Relaxed structures from a DFT study of ZrCl4 adsorbed on a free monolayer of WS2

They can include metastable forms and reference structures, such as a clean host or a free molecule. Learned potentials proposed many of the starting structures, and made any amorphous part.

A slab (Cl4S32W16Zr), relaxed in r2SCAN+rVV10 with the first atom held:
53
Lattice="12.6823 0 0 -6.3411 10.9832 0 0 0 24" pbc="T T F"
S 1.585 0.915 5
S 4.755 0.918 4.997
S 7.925 0.918 4.996
S 11.097 0.916 4.998
S 0 3.66 4.994
S 3.171 3.66 4.997
S 6.34 3.662 4.999
S 9.509 3.661 4.996
S -1.587 6.408 4.993
S 1.585 6.407 4.993
S 4.756 6.406 4.997
S 7.924 6.407 4.997
S -3.173 9.154 4.995
S -0.001 9.154 4.993
S 3.171 9.154 4.994
S 6.34 9.153 4.998
W -0.001 1.832 6.56
W 3.17 1.831 6.561
W 6.34 1.831 6.561
W 9.511 1.831 6.559
W -1.586 4.577 6.555
W 1.585 4.577 6.556
W 4.755 4.577 6.561
W 7.926 4.577 6.56
W -3.172 7.322 6.556
W -0.001 7.323 6.555
W 3.17 7.322 6.556
W 6.34 7.322 6.56
W -4.756 10.067 6.561
W -1.586 10.069 6.556
W 1.584 10.069 6.556
W 4.754 10.069 6.56
S 1.584 0.915 8.123
S 4.755 0.914 8.123
S 7.926 0.914 8.122
S 11.097 0.917 8.122
S -0.001 3.666 8.117
S 3.168 3.662 8.123
S 6.341 3.662 8.123
S 9.512 3.662 8.121
S -1.586 6.408 8.118
S 1.584 6.408 8.118
S 4.753 6.409 8.122
S 7.927 6.409 8.122
S -3.168 9.151 8.117
S -0.001 9.153 8.118
S 3.167 9.151 8.117
S 6.339 9.153 8.123
Cl 0.153 2.206 11.389
Cl -4.503 9.768 11.394
Cl 4.376 10.018 11.395
Zr 0.01 0.01 12.14
Cl 0.012 0.01 14.462

A slab (Cl4S32W16Zr), relaxed in r2SCAN+rVV10 with the first atom held:
53
Lattice="12.6823 0 0 -6.3411 10.9832 0 0 0 24" pbc="T T F"
S 1.585 0.915 5
S 4.756 0.913 5.002
S 7.927 0.913 5.002
S 11.098 0.914 4.999
S 0 3.659 5.006
S 3.169 3.659 4.999
S 6.343 3.657 4.998
S 9.514 3.659 5.001
S -1.584 6.403 4.999
S 1.584 6.403 5.001
S 4.755 6.405 4.996
S 7.926 6.404 4.996
S -3.17 9.153 4.998
S 0 9.15 5.002
S 3.168 9.15 4.998
S 6.342 9.151 4.996
W 0 1.826 6.566
W 3.171 1.829 6.563
W 6.342 1.828 6.563
W 9.512 1.828 6.563
W -1.586 4.575 6.566
W 1.587 4.575 6.565
W 4.758 4.575 6.558
W 7.927 4.574 6.561
W -3.172 7.321 6.557
W 0 7.319 6.564
W 3.171 7.32 6.56
W 6.341 7.32 6.558
W -4.756 10.066 6.56
W -1.585 10.066 6.563
W 1.585 10.066 6.563
W 4.756 10.064 6.558
S 1.586 0.911 8.127
S 4.756 0.914 8.127
S 7.927 0.913 8.127
S 11.096 0.906 8.12
S 0.001 3.659 8.13
S 3.177 3.661 8.12
S 6.341 3.661 8.123
S 9.509 3.66 8.127
S -1.591 6.409 8.12
S 1.588 6.406 8.127
S 4.757 6.405 8.122
S 7.926 6.406 8.122
S -3.172 9.15 8.123
S 0 9.15 8.127
S 3.172 9.149 8.123
S 6.341 9.15 8.121
Cl 11.018 2.297 11.385
Cl 2.119 2.931 11.449
Cl -0.319 5.896 11.41
Zr 0.032 3.709 12.121
Cl -0.019 3.712 14.441
